Relaxed surfaces of Nd5TeSe4 (C2/m)

Miller indices refer to the conventional cell with roughly a = 14.3 Å, b = 4.3 Å, c = 10.5 Å, beta = 119.8°. A slab's termination, or an adsorbate's site, needn't be the most stable one. Unless it was free, the lattice is the bulk crystal's, which may come from another functional.

A (31-2) slab (20 Nd, 16 Se and 4 Te atoms), relaxed in r2SCAN+rVV10:
40
Lattice="9.5302 0 0 -0.0173 9.5164 0 0 0 24.8349" pbc="T T F"
Te 4.766 4.769 7.397
Se 2.831 0.969 7.56
Se 8.545 2.829 7.67
Se 0.977 6.671 7.685
Se 6.688 8.538 7.681
Nd 3.78 7.726 8.004
Nd 0.003 0.006 8.142
Nd 5.729 1.821 8.125
Nd 1.819 3.757 8.131
Nd 7.727 5.713 8.138
Nd 2.857 1.069 10.574
Nd 8.596 2.849 10.709
Nd 4.783 4.615 10.666
Nd 0.82 6.637 10.711
Nd 6.783 8.59 10.705
Se 5.763 1.846 11.049
Se 0.072 0.029 11.063
Se 1.895 3.852 11.064
Se 7.56 5.673 11.056
Te 3.802 7.602 11.052
Te 2.883 0.939 13.782
Se 8.656 2.869 13.778
Se 4.791 4.69 13.771
Se 0.922 6.696 13.786
Se 6.614 8.513 13.772
Nd 5.865 1.905 14.124
Nd 7.619 5.693 14.126
Nd 9.415 9.469 14.13
Nd 1.902 3.927 14.169
Nd 3.828 7.473 14.261
Nd 8.488 2.829 16.697
Nd 4.866 4.785 16.704
Nd 0.956 6.72 16.71
Nd 6.682 8.536 16.693
Nd 2.906 0.816 16.831
Se 9.528 0.004 17.154
Se 5.709 1.871 17.15
Se 7.67 5.713 17.165
Se 3.854 7.573 17.275
Te 1.919 3.773 17.438

A (101) slab (20 Nd, 16 Se and 4 Te atoms), relaxed in r2SCAN+rVV10:
40
Lattice="4.2515 0 0 0 21.3309 0 0 0 24.8061" pbc="T T F"
Te 2.126 19.255 7.446
Se 2.126 6.422 7.562
Se 2.126 10.656 7.65
Se 2.126 14.868 7.59
Se 2.126 2.268 7.683
Nd 0 12.797 7.99
Nd 0 0.215 8.137
Nd 0 4.33 8.128
Nd 0 8.519 8.106
Nd 0 16.943 8.096
Nd 2.126 6.418 10.579
Nd 2.126 15.145 10.622
Nd 2.126 2.164 10.716
Nd 2.126 10.492 10.675
Nd 2.126 19.268 10.693
Se 0 8.468 11.044
Te 0 12.826 11.032
Se 0 17.192 11.025
Se 0 0.045 11.055
Se 0 4.296 11.056
Se 2.126 2.075 13.781
Te 2.126 6.441 13.774
Se 2.126 10.799 13.762
Se 2.126 14.971 13.75
Se 2.126 19.222 13.751
Nd 0 -0.001 14.113
Nd 0 8.775 14.131
Nd 0 17.103 14.091
Nd 0 4.122 14.184
Nd 0 12.849 14.227
Nd 2.126 2.324 16.71
Nd 2.126 10.747 16.7
Nd 2.126 14.936 16.678
Nd 2.126 19.052 16.669
Nd 2.126 6.47 16.816
Se 0 16.999 17.123
Se 0 4.399 17.217
Se 0 8.611 17.156
Se 0 12.845 17.244
Te 0 0.011 17.36

A (201) slab (30 Nd, 24 Se and 6 Te atoms), relaxed in r2SCAN+rVV10:
60
Lattice="4.2515 0 0 0 30.484 0 0 0 28.1641" pbc="T T F"
Se 2.126 28.172 7.939
Nd 0 30.2 8.094
Se 0 12.892 8.232
Nd 2.126 11.042 8.81
Se 0 8.919 8.856
Nd 0 26.314 8.885
Se 2.126 24.229 8.954
Te 0 4.688 9.311
Te 2.126 20.009 9.444
Nd 2.126 6.998 9.629
Nd 0 22.329 9.76
Nd 2.126 2.589 10.323
Se 2.126 15.867 10.627
Nd 0 17.948 10.57
Se 0 0.567 10.795
Nd 2.126 28.939 10.929
Nd 0 13.801 10.952
Se 2.126 11.683 11.603
Se 0 26.897 11.688
Nd 0 9.471 11.857
Nd 2.126 24.767 11.963
Nd 0 5.376 12.524
Se 2.126 7.486 12.501
Se 0 22.773 12.636
Nd 2.126 20.642 12.667
Se 2.126 3.397 13.18
Se 0 18.686 13.37
Nd 0 1.401 13.565
Nd 2.126 16.671 13.554
Te 0 14.36 14.082
Te 2.126 29.602 14.082
Nd 2.126 12.049 14.61
Nd 0 27.32 14.6
Se 0 10.035 14.794
Se 2.126 25.323 14.984
Se 0 5.948 15.528
Nd 2.126 8.079 15.497
Nd 0 23.345 15.64
Se 2.126 21.234 15.663
Nd 2.126 3.954 16.201
Nd 0 19.25 16.307
Se 0 1.824 16.476
Se 2.126 17.038 16.561
Nd 0 14.92 17.212
Nd 2.126 30.266 17.235
Se 0 28.153 17.369
Se 2.126 12.854 17.537
Nd 0 10.773 17.594
Nd 2.126 26.132 17.841
Nd 0 6.392 18.404
Nd 2.126 21.723 18.535
Te 2.126 8.712 18.72
Te 0 24.033 18.853
Se 2.126 4.492 19.21
Nd 0 2.407 19.279
Se 0 19.802 19.308
Nd 2.126 17.679 19.355
Se 0 15.829 19.932
Nd 0 29.005 20.07
Se 2.126 0.549 20.225

A (201) slab (50 Nd, 40 Se and 10 Te atoms), relaxed in r2SCAN+rVV10:
100
Lattice="4.2515 0 0 0 30.484 0 0 0 36.5935" pbc="T T F"
Se 2.126 28.226 7.937
Se 0 12.859 8.189
Nd 0 30.252 8.173
Nd 2.126 11.024 8.828
Se 0 8.921 8.918
Se 2.126 24.293 8.891
Nd 0 26.38 8.893
Te 2.126 20.032 9.386
Te 0 4.682 9.451
Nd 2.126 6.991 9.645
Nd 0 22.366 9.611
Nd 2.126 2.577 10.435
Se 2.126 15.878 10.534
Nd 0 17.955 10.489
Se 0 0.582 10.901
Nd 0 13.827 10.887
Nd 2.126 28.956 10.936
Se 2.126 11.704 11.603
Se 0 26.922 11.73
Nd 2.126 24.798 11.923
Nd 0 9.522 11.951
Se 2.126 7.479 12.423
Se 0 22.753 12.418
Nd 2.126 20.643 12.637
Nd 0 5.388 12.716
Se 2.126 3.399 13.264
Se 0 18.691 13.279
Nd 2.126 16.681 13.476
Nd 0 1.418 13.693
Te 0 14.386 13.995
Te 2.126 29.597 14.083
Nd 2.126 12.107 14.585
Nd 0 27.347 14.69
Se 0 10.103 14.935
Se 2.126 25.326 14.946
Nd 2.126 8.051 15.23
Nd 0 23.29 15.25
Se 0 5.979 15.74
Se 2.126 21.211 15.698
Nd 2.126 3.917 16.231
Nd 0 19.151 16.204
Se 2.126 17.045 16.487
Se 0 1.817 16.625
Nd 0 14.985 17.085
Nd 2.126 30.218 17.187
Se 2.126 12.973 17.434
Se 0 28.214 17.502
Nd 0 11.001 17.827
Nd 2.126 26.239 17.86
Te 2.126 8.692 18.297
Te 0 23.934 18.297
Nd 2.126 21.629 18.733
Nd 0 6.383 18.766
Se 0 19.654 19.091
Se 2.126 4.412 19.159
Nd 2.126 17.65 19.407
Nd 0 2.399 19.508
Se 0 15.567 19.969
Se 2.126 0.339 20.106
Nd 2.126 13.467 20.362
Nd 0 28.717 20.39
Se 0 11.405 20.854
Se 2.126 26.657 20.895
Nd 0 24.578 21.343
Nd 2.126 9.333 21.363
Se 2.126 22.542 21.648
Se 0 7.281 21.658
Nd 0 20.522 21.904
Nd 2.126 5.277 22.008
Te 2.126 18.271 22.51
Te 0 2.999 22.598
Nd 0 15.966 22.901
Nd 2.126 0.703 23.118
Se 2.126 13.985 23.33
Se 0 29.177 23.315
Nd 0 11.997 23.877
Nd 2.126 27.225 23.956
Se 2.126 9.905 24.17
Se 0 25.115 24.175
Nd 0 7.862 24.643
Nd 2.126 23.07 24.671
Se 0 20.947 24.863
Se 2.126 5.68 24.99
Nd 0 3.557 25.706
Se 0 16.802 25.692
Nd 2.126 18.912 25.657
Se 2.126 1.506 26.059
Nd 0 29.914 26.105
Nd 2.126 14.807 26.159
Nd 2.126 10.393 26.948
Nd 0 25.502 26.982
Te 0 12.703 27.143
Te 2.126 27.836 27.208
Se 0 8.463 27.676
Nd 0 21.488 27.701
Se 2.126 23.575 27.703
Nd 2.126 6.36 27.766
Se 0 4.525 28.404
Nd 0 17.617 28.421
Se 2.126 19.642 28.657

A (31-3) slab (40 Nd, 32 Se and 8 Te atoms), relaxed in r2SCAN+rVV10:
80
Lattice="11.2683 0 0 -4.8415 18.4069 0 0 0 26.0542" pbc="T T F"
Te 8.239 0.945 7.531
Se 6.633 14.439 8.245
Se 9.059 5.296 8.276
Nd 5.194 16.986 8.338
Nd 7.596 7.794 8.399
Se -1.455 9.518 8.599
Se 0.963 0.259 8.749
Nd 10.492 2.741 8.784
Nd 8.1 11.969 8.866
Se 1.618 4.402 9.29
Se -0.787 13.574 9.297
Nd -0.034 6.969 9.398
Nd -2.434 16.098 9.42
Se 2.405 8.594 9.784
Se -0.03 17.741 9.814
Nd 3.129 1.785 9.915
Nd 0.68 10.999 9.887
Te 5.699 3.523 10.022
Te 3.311 12.679 10.004
Nd 3.901 6.106 10.117
Nd 1.486 15.247 10.219
Nd 7.238 0.832 10.559
Nd 4.878 10.007 10.623
Se 4.028 16.755 10.919
Se 6.444 7.517 10.957
Nd 8.19 5.133 11.148
Nd 5.774 14.322 11.155
Se 9.597 2.468 11.474
Nd -2.374 9.176 11.584
Se 7.179 11.69 11.561
Nd -4.79 18.372 11.683
Se -0.768 6.693 12.146
Nd 0.694 4.099 12.237
Nd -1.712 13.321 12.235
Se -3.196 15.897 12.156
Se 2.355 1.665 12.646
Se -0.078 10.874 12.639
Nd 1.539 8.42 12.774
Nd -0.878 17.605 12.788
Te 3.218 5.764 12.978
Te 0.802 14.956 13.076
Nd 4.899 3.115 13.266
Nd 2.481 12.3 13.28
Se 6.508 0.648 13.408
Se 4.099 9.846 13.416
Nd 5.733 7.399 13.819
Nd 3.327 16.621 13.818
Se 7.216 4.823 13.898
Se 4.789 14.027 13.908
Nd 8.811 2.348 14.371
Se 8.11 9.03 14.493
Nd 6.395 11.544 14.471
Se 5.692 18.252 14.58
Nd 9.515 6.397 14.899
Nd 7.099 15.587 14.906
Se -0.007 3.965 15.135
Se -2.423 13.203 15.097
Nd -0.858 10.713 15.431
Nd 1.624 1.481 15.495
Nd 2.535 5.473 15.835
Nd 0.12 14.614 15.937
Te -1.679 17.197 16.032
Nd 5.733 0.528 16.139
Te 0.71 8.041 16.05
Se 4.051 2.979 16.24
Nd 3.341 9.721 16.167
Se 1.616 12.126 16.27
Nd 6.455 4.622 16.634
Nd 4.055 13.751 16.656
Se 4.808 7.146 16.757
Se 2.403 16.318 16.764
Nd 7.189 8.751 17.188
Se 7.899 2.055 17.305
Nd 4.797 17.979 17.27
Se 5.476 11.202 17.455
Nd 10.095 3.734 17.717
Nd 7.694 12.926 17.655
Se 8.656 6.281 17.809
Se 6.23 15.424 17.778
Te 0.623 1.368 18.523

A (51-3) slab (50 Nd, 40 Se and 10 Te atoms), relaxed in r2SCAN+rVV10:
100
Lattice="12.7618 0 0 1.4422 19.0058 0 0 0 26.7804" pbc="T T F"
Te 1.281 3.855 7.507
Se 11.887 0.089 8.201
Se 12.639 9.644 8.177
Nd 13.12 6.709 8.25
Se 11.131 15.379 8.293
Nd 13.829 16.243 8.289
Se 10.423 5.929 8.378
Nd 11.255 3.005 8.645
Nd 11.911 12.46 8.695
Se 8.405 2.197 9.002
Se 9.114 11.729 9.006
Nd 10.634 18.263 9.144
Nd 9.909 8.817 9.162
Se 7.039 8.05 9.443
Nd 8.577 14.665 9.45
Se 7.759 17.545 9.422
Nd 7.893 5.167 9.498
Te 5.541 13.923 9.631
Te 4.901 4.423 9.727
Nd 5.739 1.364 10.055
Nd 6.448 10.891 10.065
Se 2.819 0.751 10.398
Se 3.52 10.282 10.384
Nd 4.351 7.459 10.533
Nd 5.105 16.951 10.546
Nd 2.002 3.627 10.585
Nd 2.703 13.146 10.742
Se 1.514 6.596 10.909
Se 2.261 16.125 10.895
Nd 13.45 9.477 11.074
Nd 14.18 18.984 11.077
Nd 12.123 15.374 11.203
Nd 11.374 5.887 11.266
Se 12.005 2.89 11.415
Se 12.698 12.375 11.447
Nd 9.181 2.048 11.938
Se 10.685 8.698 11.93
Nd 9.88 11.536 11.941
Se 11.401 18.194 11.919
Nd 7.781 8.174 12.434
Te 9.281 14.607 12.395
Nd 8.491 17.666 12.429
Te 8.557 5.108 12.451
Se 6.371 1.5 12.844
Se 7.081 11.01 12.852
Nd 6.249 13.838 12.922
Nd 5.539 4.327 12.979
Se 5.064 7.286 13.27
Se 5.791 16.786 13.31
Nd 3.541 0.682 13.39
Nd 4.262 10.185 13.39
Se 2.733 3.585 13.471
Se 3.46 13.085 13.51
Nd 2.985 16.043 13.801
Nd 2.275 6.533 13.858
Se 1.443 9.36 13.928
Se 2.153 18.871 13.937
Nd 13.504 12.196 14.346
Te 12.729 15.263 14.329
Nd 12.795 2.705 14.351
Te 12.005 5.764 14.385
Nd 11.406 8.835 14.839
Nd 12.105 18.323 14.842
Se 9.884 2.176 14.861
Se 10.601 11.673 14.85
Se 8.588 7.996 15.333
Se 9.28 17.48 15.365
Nd 9.912 14.484 15.514
Nd 9.162 4.996 15.578
Nd 7.105 1.386 15.703
Nd 7.836 10.893 15.707
Se 6.262 4.246 15.886
Se 7.01 13.774 15.871
Nd 5.821 7.225 16.038
Nd 3.419 3.419 16.234
Nd 4.173 12.911 16.247
Nd 6.522 16.743 16.196
Se 4.263 0.613 16.382
Se 5.004 10.089 16.396
Nd 1.343 0 16.725
Nd 2.076 9.479 16.716
Te 2.983 6.448 17.149
Te 3.623 15.948 17.054
Nd 12.709 5.705 17.331
Se 1.485 12.32 17.338
Nd 13.392 15.204 17.282
Se 0.765 2.826 17.358
Nd 10.652 2.108 17.636
Nd 11.377 11.553 17.618
Se 12.172 8.641 17.775
Se 12.88 18.174 17.778
Nd 9.374 7.911 18.085
Nd 10.031 17.365 18.135
Se 10.863 14.441 18.403
Nd 7.457 4.127 18.491
Se 10.155 4.991 18.488
Nd 8.166 13.662 18.53
Se 7.957 1.276 18.58
Se 8.647 10.727 18.603
Te 7.243 16.516 19.274

A (31-3) slab (20 Nd, 16 Se and 4 Te atoms), relaxed in r2SCAN+rVV10 with the first 17 atoms held:
40
Lattice="9.5165 0 0 2.8664 10.8977 0 0 0 25.6478" pbc="T T F"
Nd 10.459 5.704 10.822
Se 3.858 6.449 11.036
Nd 6.685 7.421 11.304
Se 9.512 8.392 11.572
Nd 2.911 9.137 11.786
Se 5.676 10.161 12.021
Nd 5.59 0.197 12.214
Te 8.585 1.102 12.621
Nd 2.064 2.008 13.027
Se 4.845 2.942 13.22
Nd 7.61 3.965 13.455
Se 10.525 4.711 13.67
Nd 3.836 5.682 13.937
Se 6.663 6.653 14.205
Nd 9.578 7.399 14.42
Se 2.827 8.422 14.655
Nd 5.608 9.356 14.848
Se 10.523 6.553 7.892
Nd 7.742 5.756 8.047
Se 6.649 8.351 8.245
Nd 3.791 7.392 8.4
Se 2.852 10.111 8.827
Nd 9.486 9.171 8.868
Se 5.655 1.052 9.265
Nd 5.75 10.896 9.326
Nd 8.438 1.858 9.741
Te 1.909 2.932 9.683
Nd 4.883 3.702 10.385
Se 7.686 4.656 10.619
Nd 8.709 0.368 15.475
Te 8.62 10.172 15.474
Se 1.979 1.134 15.94
Nd 4.746 2.16 15.899
Se 7.641 2.983 16.437
Nd 10.507 3.892 16.353
Se 3.839 4.725 16.909
Nd 6.691 5.785 16.899
Se 9.506 6.527 17.34
Nd 2.799 7.297 17.263
Te 5.53 8.465 17.997
